Relaxed structures: Fm-3m NaCl(110) on P21/c LaTaO4(100)

2 cells of NaCl(110) on 1 of LaTaO4(100), with [001] along [010]; the film is strained by +0.2% and −0.7% in the plane and +0.4% along its normal. The learned potential PET-MAD placed the film on the substrate, for up to three pairs of terminations. DFT then relaxed up to 6 Å on each side of the interface, with the rest of the substrate held and the rest of the film rigid, and the same atoms of each slab alone.

The interface (20 Cl, 12 La, 20 Na, 48 O and 12 Ta atoms), relaxed in r2SCAN+rVV10:
112
Lattice="5.5612 0 0 0 7.7989 0 0 0 53.76" pbc="T T F"
O 0.044 1.826 6.593
O 2.738 5.723 6.593
O 2.841 1.549 6.909
O 5.502 5.449 6.909
La 4.105 3.585 7.205
La 4.237 7.484 7.213
Ta 1.314 1.712 8.02
Ta 1.468 5.61 8.021
O 1.811 3.674 8.114
O 0.972 7.573 8.111
O 5.115 2.254 9.042
O 3.227 6.155 9.043
O 2.341 1.475 9.752
O 0.441 5.376 9.754
O 4.637 0.027 10.643
O 3.706 3.927 10.645
Ta 4.073 1.917 10.662
Ta 4.27 5.817 10.663
O 5.506 2.197 11.923
O 2.836 6.096 11.923
La 1.271 0.104 11.972
La 1.509 4.004 11.972
O 2.873 1.884 12.265
O 5.469 5.783 12.265
O 0.092 0.253 14.016
O 2.689 4.153 14.016
La 4.052 2.033 14.309
La 4.29 5.932 14.309
O 0.056 3.839 14.358
O 2.725 7.739 14.358
Ta 1.301 0.177 15.621
O 1.86 2.111 15.626
Ta 1.479 4.077 15.621
O 0.921 6.011 15.626
O 5.09 0.714 16.47
O 3.252 4.613 16.47
O 0.471 3.814 17.277
O 2.31 7.713 17.277
Ta 4.082 0.451 18.127
O 3.702 2.416 18.121
Ta 4.26 4.35 18.127
O 4.64 6.316 18.121
O 5.506 0.688 19.39
La 1.509 2.494 19.439
O 2.836 4.587 19.39
La 1.271 6.394 19.439
O 2.873 0.375 19.731
O 5.469 4.274 19.731
O 2.689 2.643 21.482
O 0.092 6.543 21.482
La 4.052 0.524 21.775
O 0.056 2.33 21.824
La 4.29 4.423 21.775
O 2.725 6.23 21.824
O 1.859 0.603 23.109
Ta 1.488 2.591 23.083
O 0.921 4.502 23.11
Ta 1.293 6.491 23.083
O 3.247 3.081 23.951
O 5.095 6.98 23.95
O 0.478 2.3 24.739
O 2.303 6.198 24.739
O 3.72 0.879 25.604
O 4.622 4.779 25.604
Ta 4.255 2.82 25.661
Ta 4.086 6.719 25.661
La 1.498 0.958 26.673
La 1.283 4.857 26.673
O 2.752 3.039 26.81
O 0.028 6.938 26.812
O 5.436 2.711 27.194
O 2.905 6.611 27.194
Na 4.406 2.097 29.197
Na 3.941 5.998 29.194
Cl 1.634 1.435 29.522
Cl 1.152 5.335 29.522
Cl 4.146 3.661 31.347
Cl 4.202 7.561 31.346
Na 1.395 3.493 31.444
Na 1.393 7.392 31.444
Na 4.161 1.661 33.341
Na 4.189 5.561 33.341
Cl 1.382 1.604 33.385
Cl 1.406 5.504 33.385
Na 1.395 3.578 35.346
Cl 4.175 3.578 35.346
Na 1.395 7.478 35.346
Cl 4.175 7.478 35.346
Cl 1.395 1.629 37.317
Na 4.175 1.629 37.317
Cl 1.395 5.528 37.317
Na 4.175 5.528 37.317
Na 1.395 3.578 39.288
Cl 4.175 3.578 39.288
Na 1.395 7.478 39.288
Cl 4.175 7.478 39.288
Cl 1.395 1.629 41.259
Na 4.175 1.629 41.259
Cl 1.395 5.528 41.259
Na 4.175 5.528 41.259
Na 1.392 3.579 43.2
Cl 4.175 3.577 43.247
Na 1.392 7.478 43.2
Cl 4.175 7.477 43.247
Cl 1.397 1.629 45.177
Cl 1.397 5.529 45.177
Na 4.18 1.631 45.271
Na 4.18 5.531 45.271
Na 1.396 3.576 46.999
Na 1.396 7.476 46.999
Cl 4.178 3.578 47.198
Cl 4.178 7.478 47.198

The strained slab of Fm-3m NaCl(110) alone (20 Cl and 20 Na atoms), relaxed in r2SCAN+rVV10:
40
Lattice="5.5612 0 0 0 7.7989 0 0 0 32" pbc="T T F"
Cl 1.399 1.661 7.105
Cl 1.399 5.561 7.105
Na 4.176 1.662 7.301
Na 4.176 5.561 7.301
Na 1.399 3.613 9.031
Na 1.399 7.512 9.031
Cl 4.178 3.614 9.125
Cl 4.178 7.513 9.125
Cl 1.399 1.662 11.057
Na 4.18 1.664 11.099
Cl 1.399 5.562 11.057
Na 4.18 5.564 11.099
Na 1.399 3.613 13.042
Cl 4.18 3.613 13.042
Na 1.399 7.512 13.042
Cl 4.18 7.512 13.042
Cl 1.399 1.663 15.014
Na 4.18 1.663 15.014
Cl 1.399 5.563 15.014
Na 4.18 5.563 15.014
Na 1.399 3.613 16.985
Cl 4.18 3.613 16.985
Na 1.399 7.512 16.985
Cl 4.18 7.512 16.985
Cl 1.399 1.663 18.956
Na 4.18 1.663 18.956
Cl 1.399 5.563 18.956
Na 4.18 5.563 18.956
Na 1.397 3.614 20.897
Cl 4.18 3.612 20.944
Na 1.397 7.513 20.897
Cl 4.18 7.511 20.944
Cl 1.401 1.664 22.874
Cl 1.401 5.563 22.874
Na 4.185 1.666 22.968
Na 4.185 5.565 22.968
Na 1.4 3.611 24.696
Na 1.4 7.511 24.696
Cl 4.183 3.613 24.895
Cl 4.183 7.513 24.895
